Relaxed structures from a DFT study of a vacancy of Ge in free-standing monolayer GeSe (puckered)

They can include metastable forms and reference structures, such as a clean host or a free molecule. Learned potentials proposed many of the starting structures, and made any amorphous part.

A slab (Ge49Se50, charge -2), relaxed in HSE06:
99
Lattice="18.9911 0 0 0 23.0254 0 0 0 19" pbc="T T F"
Ge 0.072 4.4 8.146
Ge 3.726 4.4 8.146
Ge 7.509 4.488 8.244
Ge 15.28 4.488 8.244
Ge 11.395 4.587 8.228
Ge 11.395 18.3 8.174
Ge 7.59 18.416 8.244
Ge 15.2 18.416 8.244
Ge 7.642 22.927 8.181
Ge 11.395 22.907 8.167
Ge 15.147 22.928 8.181
Se 1.899 2.748 8.254
Se 9.499 2.857 8.323
Se 13.291 2.856 8.323
Ge 0.016 9.172 8.254
Ge 3.783 9.172 8.254
Ge 7.562 9.198 8.269
Ge 11.395 9.193 8.256
Ge 15.227 9.198 8.269
Ge 0.016 13.838 8.27
Ge 3.783 13.838 8.27
Ge 7.574 13.833 8.265
Ge 15.216 13.833 8.265
Ge 11.395 13.852 8.275
Se 9.475 16.592 8.276
Se 13.315 16.592 8.276
Se 5.66 16.719 8.35
Se 17.13 16.719 8.35
Ge 3.802 18.524 8.301
Ge 18.988 18.523 8.301
Se 5.738 21.246 8.254
Se 9.533 21.172 8.287
Se 13.256 21.173 8.287
Se 17.051 21.246 8.254
Se 1.899 21.314 8.32
Ge 0.002 0.059 8.405
Ge 3.797 0.059 8.404
Se 5.681 2.712 8.388
Se 17.109 2.713 8.388
Se 1.899 7.445 8.352
Se 5.686 7.469 8.385
Se 9.479 7.479 8.37
Se 13.31 7.479 8.37
Se 17.104 7.469 8.384
Se 1.899 12.1 8.387
Se 5.667 12.1 8.378
Se 9.479 12.108 8.365
Se 13.311 12.108 8.365
Se 17.123 12.099 8.378
Se 1.899 16.786 8.396
Se 7.695 0.449 10.639
Se 15.094 0.449 10.639
Se 11.395 0.507 10.612
Se 0.019 5.065 10.632
Se 3.779 5.065 10.632
Se 11.395 18.838 10.624
Se 7.574 5.118 10.684
Se 15.216 5.118 10.683
Se 11.395 5.157 10.68
Se 0.012 9.773 10.709
Se 3.787 9.773 10.709
Se 7.585 9.797 10.713
Se 11.395 9.8 10.696
Se 15.204 9.797 10.713
Se 0.018 14.435 10.712
Se 3.781 14.436 10.712
Se 7.565 14.411 10.705
Se 11.395 14.404 10.712
Se 15.225 14.411 10.705
Ge 9.479 16.151 10.744
Ge 13.31 16.151 10.744
Se 7.612 18.936 10.67
Se 15.177 18.936 10.67
Se 3.816 19.102 10.734
Se 18.973 19.101 10.734
Ge 9.512 20.592 10.746
Ge 13.277 20.592 10.746
Ge 5.67 20.898 10.739
Ge 17.12 20.897 10.739
Se 3.908 0.282 10.845
Se 18.882 0.282 10.846
Ge 9.511 2.22 10.76
Ge 13.279 2.219 10.76
Ge 1.899 6.765 10.801
Ge 5.624 6.795 10.826
Ge 17.166 6.795 10.826
Ge 9.458 6.851 10.808
Ge 13.332 6.851 10.808
Ge 1.899 11.5 10.833
Ge 5.672 11.509 10.823
Ge 9.487 11.529 10.807
Ge 13.303 11.529 10.807
Ge 17.118 11.509 10.823
Ge 1.899 16.18 10.826
Ge 5.687 16.171 10.795
Ge 17.102 16.17 10.795
Ge 1.899 20.852 10.772
Ge 5.67 2.047 10.854
Ge 17.12 2.047 10.854

A slab (Ge49Se50, charge +2), relaxed in rev-vdW-DF2:
99
Lattice="19.7983 0 0 0 21.4263 0 0 0 19" pbc="T T F"
Se 2.009 2.747 7.88
Se 5.92 19.813 7.939
Ge 0.009 0.007 8.22
Ge 3.909 17.058 8.17
Ge 8.065 0.223 8.265
Se 5.927 2.553 8.304
Se 9.949 2.617 8.272
Ge 3.977 4.415 8.337
Se 1.97 15.349 8.283
Se 5.967 15.426 8.338
Ge 19.766 17.143 8.346
Se 1.988 19.726 8.322
Se 9.949 19.799 8.274
Ge 15.873 0.048 8.411
Ge 11.964 0.112 8.353
Se 13.924 2.649 8.386
Ge 7.913 4.337 8.373
Ge 11.944 4.403 8.408
Se 1.975 6.848 8.399
Se 5.941 6.845 8.373
Se 9.898 6.815 8.378
Se 13.917 6.834 8.377
Ge 0.027 8.602 8.44
Ge 3.932 8.601 8.39
Ge 7.906 8.595 8.425
Ge 11.876 8.58 8.448
Ge 15.921 8.595 8.447
Se 1.972 11.119 8.364
Se 5.97 11.104 8.36
Se 9.94 11.102 8.406
Se 17.789 11.155 8.418
Ge 3.967 12.842 8.366
Ge 7.939 12.845 8.394
Ge 19.777 12.882 8.426
Se 17.801 15.394 8.376
Se 13.826 15.474 8.437
Ge 7.884 17.243 8.364
Ge 15.827 17.189 8.433
Ge 11.866 17.252 8.436
Se 13.906 19.725 8.35
Se 17.853 19.705 8.379
Ge 3.947 0.111 8.517
Se 17.875 2.633 8.504
Ge 15.864 4.491 8.52
Se 17.859 6.812 8.45
Se 13.832 11.128 8.46
Ge 11.882 12.884 8.459
Ge 15.81 12.909 8.462
Se 9.824 15.534 8.485
Ge 0.33 2.954 9.491
Ge 5.705 19.221 10.254
Se 0.182 0.79 10.726
Se 3.925 17.585 10.736
Se 8.037 0.495 10.79
Ge 6.069 2.158 10.808
Ge 9.963 2.276 10.804
Ge 1.983 15.005 10.818
Ge 1.92 19.362 10.827
Ge 9.963 19.541 10.796
Se 15.791 0.384 10.948
Se 11.9 0.451 10.888
Ge 13.85 2.233 10.89
Se 7.885 4.625 10.912
Se 3.928 4.662 10.854
Se 11.894 4.726 10.94
Ge 5.89 6.414 10.893
Ge 9.868 6.44 10.892
Ge 2.088 6.495 10.903
Ge 13.849 6.506 10.91
Ge 17.877 6.452 10.943
Se 3.966 8.981 10.924
Se 7.93 8.973 10.947
Ge 5.948 10.73 10.887
Ge 9.898 10.706 10.93
Ge 1.994 10.751 10.895
Ge 17.831 10.755 10.942
Se 0.021 13.292 10.95
Se 3.982 13.265 10.889
Se 7.923 13.251 10.922
Ge 5.946 14.994 10.878
Ge 17.803 15.052 10.907
Se 0.02 17.531 10.865
Se 11.838 17.667 10.943
Se 7.686 17.922 10.918
Ge 17.849 19.318 10.898
Ge 13.863 19.359 10.884
Ge 17.607 2.169 11.048
Se 15.875 4.725 11.041
Se 11.891 8.926 10.974
Se 0.007 9.018 10.953
Se 15.866 8.963 10.975
Ge 13.868 10.702 10.972
Se 11.835 13.326 10.984
Se 15.809 13.311 10.98
Ge 9.87 15.039 10.991
Ge 13.84 15.071 10.959
Se 15.875 17.601 10.959
Se 0.125 4.714 11.12
Se 4.578 21.222 11.071

A slab (Ge49Se50, charge +1, net moment 1 μB), relaxed in rev-vdW-DF2:
99
Lattice="19.7983 0 0 0 21.4263 0 0 0 19" pbc="T T F"
Se 5.954 19.796 7.921
Se 5.94 11.103 8.24
Se 1.953 15.398 8.228
Se 5.954 15.42 8.23
Ge 3.911 17.1 8.155
Se 9.943 19.771 8.238
Ge 8.032 0.173 8.257
Se 5.934 2.514 8.294
Se 9.955 2.62 8.257
Se 13.917 2.575 8.327
Se 1.971 6.822 8.295
Se 5.934 6.82 8.306
Se 9.904 6.798 8.303
Se 13.919 6.837 8.315
Ge 0.018 8.571 8.348
Ge 3.952 8.567 8.331
Ge 7.899 8.576 8.334
Se 1.956 11.126 8.266
Se 9.931 11.109 8.274
Se 13.844 11.158 8.337
Se 17.792 11.174 8.318
Ge 7.937 12.847 8.296
Ge 3.952 12.853 8.282
Se 13.81 15.464 8.313
Se 17.825 15.45 8.318
Ge 7.874 17.251 8.313
Se 13.876 19.703 8.315
Se 17.837 19.706 8.316
Se 2.003 19.764 8.33
Ge 15.886 0.029 8.419
Ge 11.964 0.092 8.363
Se 2.045 2.422 8.399
Se 17.89 2.489 8.385
Ge 0.15 4.159 8.402
Ge 3.871 4.203 8.351
Ge 7.909 4.33 8.373
Ge 15.947 4.294 8.432
Ge 11.964 4.378 8.373
Se 17.843 6.812 8.35
Ge 11.896 8.57 8.361
Ge 15.908 8.592 8.38
Ge 11.886 12.924 8.371
Ge 15.814 12.94 8.383
Ge 19.779 12.907 8.357
Se 9.816 15.515 8.367
Ge 11.868 17.239 8.398
Ge 19.757 17.233 8.379
Ge 15.847 17.261 8.434
Ge 0.056 0.143 8.544
Ge 3.875 0.159 8.55
Ge 5.714 19.21 10.232
Ge 1.986 15.024 10.747
Se 3.964 17.559 10.707
Se 8.046 0.485 10.782
Ge 6.057 2.127 10.801
Ge 13.931 2.196 10.847
Ge 9.986 2.261 10.786
Ge 2.001 6.408 10.829
Ge 5.87 6.421 10.833
Ge 9.898 6.441 10.815
Ge 13.933 6.465 10.837
Ge 1.985 10.744 10.786
Ge 5.943 10.732 10.763
Ge 9.899 10.743 10.788
Ge 13.862 10.739 10.848
Ge 17.83 10.762 10.833
Se 7.908 13.24 10.824
Se 3.966 13.265 10.808
Ge 5.938 15.007 10.764
Ge 13.87 15.135 10.833
Ge 17.797 15.089 10.838
Ge 1.91 19.402 10.844
Ge 9.977 19.514 10.763
Se 11.9 0.433 10.885
Se 15.84 0.392 10.946
Ge 17.922 2.066 10.926
Se 0.05 4.648 10.912
Se 7.892 4.641 10.897
Se 3.952 4.67 10.868
Se 11.917 4.724 10.895
Se 15.884 4.672 10.945
Ge 17.927 6.404 10.878
Se 0.002 9.002 10.875
Se 3.959 8.98 10.856
Se 7.927 8.983 10.851
Se 11.882 8.961 10.881
Se 15.848 9.003 10.901
Se 0.019 13.309 10.884
Se 11.836 13.329 10.894
Se 15.822 13.332 10.901
Ge 9.873 15.028 10.87
Se 0.029 17.588 10.896
Se 11.817 17.629 10.91
Se 15.821 17.556 10.931
Se 7.699 17.885 10.869
Ge 13.9 19.316 10.856
Ge 17.944 19.484 10.865
Se 19.784 0.249 11.043
Se 4.592 21.221 11.079

A slab (Ge49Se50), relaxed in rev-vdW-DF2:
99
Lattice="19.7983 0 0 0 21.4263 0 0 0 19" pbc="T T F"
Se 2.02 2.685 7.907
Ge 19.773 21.408 8.232
Se 5.944 2.557 8.318
Se 9.903 2.579 8.341
Ge 3.997 4.372 8.343
Se 1.992 11.144 8.349
Se 5.952 11.152 8.345
Se 1.99 15.423 8.34
Se 9.91 15.412 8.325
Se 17.811 15.387 8.34
Se 1.929 19.71 8.3
Se 5.935 19.715 8.263
Se 9.934 19.7 8.315
Se 13.876 19.705 8.335
Ge 7.914 0.019 8.361
Ge 11.87 0.041 8.38
Ge 15.822 0.031 8.407
Ge 3.898 0.122 8.377
Se 13.88 2.658 8.392
Ge 7.897 4.314 8.392
Ge 11.855 4.363 8.429
Se 1.988 6.843 8.38
Se 13.879 6.844 8.361
Se 17.86 6.815 8.418
Se 5.938 6.858 8.353
Se 9.892 6.869 8.356
Ge 0.025 8.599 8.436
Ge 3.934 8.607 8.386
Ge 7.899 8.622 8.415
Ge 11.866 8.615 8.421
Ge 15.897 8.596 8.421
Se 9.903 11.14 8.354
Se 13.862 11.116 8.372
Se 17.836 11.129 8.361
Ge 0.004 12.895 8.41
Ge 3.963 12.909 8.408
Ge 7.923 12.907 8.405
Ge 11.874 12.907 8.425
Ge 15.84 12.876 8.417
Se 13.886 15.406 8.352
Se 5.925 15.46 8.363
Ge 3.961 17.211 8.398
Ge 7.892 17.243 8.42
Ge 11.87 17.154 8.386
Ge 15.841 17.152 8.409
Ge 19.792 17.152 8.381
Se 17.811 19.696 8.368
Se 17.841 2.654 8.482
Ge 15.799 4.496 8.514
Ge 0.304 2.931 9.486
Se 0.092 0.784 10.732
Ge 5.867 2.072 10.841
Ge 9.875 15.098 10.843
Ge 9.858 19.296 10.843
Ge 1.953 19.359 10.823
Ge 5.799 19.542 10.802
Se 3.965 0.34 10.857
Se 7.933 0.385 10.885
Se 11.867 0.434 10.898
Se 15.744 0.377 10.935
Ge 9.861 2.181 10.851
Ge 13.772 2.214 10.892
Se 3.947 4.656 10.857
Se 7.903 4.692 10.908
Ge 5.9 6.429 10.87
Ge 2.086 6.475 10.874
Ge 9.837 6.474 10.876
Ge 13.804 6.518 10.888
Ge 17.851 6.468 10.905
Se 0.024 9.015 10.942
Se 3.97 9.005 10.913
Se 7.918 9.011 10.931
Se 11.883 8.987 10.937
Se 15.872 8.972 10.939
Ge 13.87 10.749 10.878
Ge 1.996 10.768 10.869
Ge 5.936 10.772 10.858
Ge 9.893 10.755 10.871
Ge 17.838 10.757 10.88
Se 0.018 13.284 10.929
Se 3.973 13.3 10.926
Se 7.918 13.303 10.92
Se 11.867 13.289 10.934
Se 15.844 13.266 10.935
Ge 13.851 15.016 10.874
Ge 17.821 15.027 10.862
Ge 1.982 15.053 10.859
Ge 5.949 15.063 10.878
Se 11.892 17.537 10.902
Se 19.781 17.537 10.894
Se 7.912 17.593 10.908
Se 15.858 17.566 10.935
Se 3.91 17.651 10.911
Ge 13.828 19.294 10.853
Ge 17.818 19.296 10.881
Ge 17.556 2.159 11.011
Se 11.856 4.736 10.952
Se 15.839 4.76 11.024
Se 0.116 4.72 11.093

A slab (Ge49Se50, charge -1, net moment 1 μB), relaxed in rev-vdW-DF2:
99
Lattice="19.7983 0 0 0 21.4263 0 0 0 19" pbc="T T F"
Se 1.98 2.484 8.088
Se 9.884 15.395 8.104
Se 13.874 15.395 8.103
Se 9.89 2.563 8.239
Se 13.868 2.563 8.24
Se 1.98 6.803 8.232
Se 9.886 6.823 8.237
Se 13.872 6.823 8.237
Se 1.98 11.137 8.2
Se 5.923 11.13 8.189
Se 9.891 11.122 8.173
Se 13.867 11.122 8.173
Se 17.835 11.13 8.188
Ge 7.922 12.886 8.235
Ge 11.879 12.921 8.237
Ge 15.836 12.886 8.235
Se 5.918 15.438 8.169
Se 17.84 15.439 8.169
Se 1.98 15.456 8.195
Ge 11.879 17.133 8.21
Se 1.98 19.725 8.215
Se 5.933 19.716 8.181
Se 9.913 19.675 8.171
Se 13.845 19.675 8.171
Se 17.825 19.716 8.181
Ge 7.905 0.008 8.297
Ge 11.879 0.01 8.281
Ge 15.853 0.008 8.297
Se 5.917 2.486 8.254
Se 17.841 2.485 8.254
Ge 0.099 4.181 8.28
Ge 3.861 4.182 8.279
Ge 7.866 4.278 8.338
Ge 11.879 4.323 8.329
Ge 15.892 4.277 8.338
Se 5.92 6.817 8.256
Se 17.838 6.816 8.256
Ge 0.011 8.563 8.295
Ge 3.948 8.563 8.295
Ge 7.887 8.582 8.295
Ge 11.879 8.58 8.284
Ge 15.871 8.582 8.295
Ge 0.004 12.902 8.261
Ge 3.956 12.902 8.261
Ge 3.962 17.231 8.289
Ge 7.887 17.224 8.27
Ge 15.87 17.225 8.27
Ge 19.796 17.231 8.289
Ge 0.074 0.136 8.423
Ge 3.886 0.136 8.422
Ge 9.883 15.083 10.622
Ge 13.875 15.084 10.622
Ge 1.98 10.752 10.715
Ge 5.932 10.756 10.705
Ge 9.899 10.768 10.689
Ge 13.859 10.768 10.689
Ge 17.826 10.756 10.705
Se 11.879 13.294 10.739
Se 15.846 13.287 10.75
Ge 1.98 15.068 10.701
Ge 5.95 15.067 10.676
Ge 17.808 15.067 10.676
Se 11.879 17.486 10.738
Ge 9.881 19.248 10.687
Ge 13.877 19.248 10.687
Ge 1.98 19.357 10.729
Ge 5.822 19.499 10.718
Ge 17.936 19.499 10.718
Se 7.96 0.365 10.82
Se 11.879 0.4 10.794
Se 15.797 0.366 10.821
Ge 5.884 2.049 10.793
Ge 17.874 2.048 10.794
Ge 9.9 2.156 10.754
Ge 13.857 2.156 10.755
Se 0.034 4.62 10.807
Se 3.926 4.62 10.806
Se 7.9 4.679 10.839
Se 11.879 4.707 10.839
Se 15.858 4.679 10.84
Ge 1.98 6.367 10.763
Ge 5.85 6.387 10.782
Ge 9.864 6.446 10.759
Ge 13.895 6.446 10.759
Ge 17.908 6.387 10.782
Se 0.005 8.995 10.807
Se 3.955 8.995 10.807
Se 7.917 9.003 10.799
Se 11.879 8.997 10.787
Se 15.841 9.003 10.799
Se 0 13.296 10.778
Se 3.96 13.296 10.778
Se 7.912 13.286 10.75
Se 7.94 17.524 10.77
Se 15.818 17.523 10.77
Se 0.004 17.591 10.806
Se 3.956 17.59 10.805
Se 4.022 0.276 10.911
Se 19.736 0.275 10.912

A slab (Ge49Se50, charge -2), relaxed in rev-vdW-DF2:
99
Lattice="19.7983 0 0 0 21.4263 0 0 0 19" pbc="T T F"
Se 1.979 2.473 8.076
Ge 0.097 4.17 8.245
Ge 3.862 4.17 8.245
Se 1.979 6.814 8.244
Se 9.88 15.393 8.215
Se 13.876 15.393 8.214
Se 5.939 19.704 8.231
Se 17.818 19.705 8.231
Se 5.935 2.482 8.27
Se 17.822 2.482 8.27
Se 9.896 2.563 8.262
Se 13.861 2.563 8.262
Ge 7.865 4.27 8.333
Ge 11.878 4.316 8.336
Ge 15.891 4.27 8.333
Se 5.929 6.836 8.281
Se 9.889 6.844 8.27
Se 13.867 6.844 8.269
Se 17.828 6.836 8.281
Ge 0.009 8.568 8.321
Ge 3.949 8.568 8.322
Ge 7.889 8.595 8.336
Ge 11.878 8.594 8.327
Ge 15.867 8.595 8.335
Se 1.979 11.147 8.268
Se 5.92 11.144 8.262
Se 9.892 11.143 8.259
Se 13.864 11.143 8.259
Se 17.837 11.143 8.261
Ge 0.006 12.909 8.345
Ge 3.952 12.909 8.346
Ge 7.92 12.898 8.333
Ge 11.878 12.939 8.343
Ge 15.837 12.898 8.332
Se 5.917 15.438 8.265
Se 17.84 15.437 8.265
Se 1.979 15.458 8.279
Ge 11.878 17.126 8.314
Se 1.979 19.723 8.268
Se 9.919 19.656 8.251
Se 13.838 19.656 8.251
Ge 7.909 21.415 8.328
Ge 11.878 21.414 8.322
Ge 15.847 21.415 8.328
Ge 0.08 0.134 8.435
Ge 3.878 0.133 8.433
Ge 3.964 17.229 8.367
Ge 7.884 17.223 8.364
Ge 15.873 17.223 8.363
Ge 19.792 17.229 8.366
Ge 9.878 15.079 10.736
Ge 13.879 15.079 10.736
Se 7.962 0.368 10.847
Se 11.878 0.409 10.829
Se 15.795 0.368 10.847
Ge 5.882 2.051 10.802
Ge 17.874 2.051 10.803
Ge 9.898 2.156 10.772
Ge 13.858 2.156 10.773
Se 0.036 4.608 10.782
Se 3.923 4.609 10.782
Se 7.899 4.679 10.839
Se 11.878 4.709 10.849
Se 15.857 4.679 10.839
Ge 1.979 6.352 10.764
Ge 5.843 6.373 10.794
Ge 9.861 6.441 10.78
Ge 13.896 6.442 10.78
Ge 17.913 6.374 10.794
Se 0.006 8.982 10.838
Se 3.952 8.982 10.838
Se 7.914 9.001 10.844
Se 11.878 8.997 10.836
Se 15.843 9.001 10.844
Ge 1.979 10.734 10.779
Ge 5.927 10.743 10.773
Ge 17.83 10.743 10.773
Ge 9.897 10.762 10.769
Ge 13.859 10.761 10.768
Se 7.899 13.286 10.843
Se 11.878 13.304 10.842
Se 15.858 13.286 10.843
Ge 1.979 15.068 10.787
Ge 5.944 15.061 10.777
Ge 17.813 15.061 10.777
Se 11.878 17.482 10.833
Ge 9.878 19.242 10.77
Ge 13.878 19.243 10.769
Ge 1.979 19.371 10.786
Ge 5.818 19.509 10.768
Ge 17.937 19.507 10.767
Se 4.01 0.296 10.923
Se 19.747 0.298 10.924
Se 0.009 13.299 10.858
Se 3.949 13.299 10.859
Se 7.925 17.537 10.856
Se 15.832 17.538 10.855
Se 0.001 17.607 10.873
Se 3.957 17.608 10.874
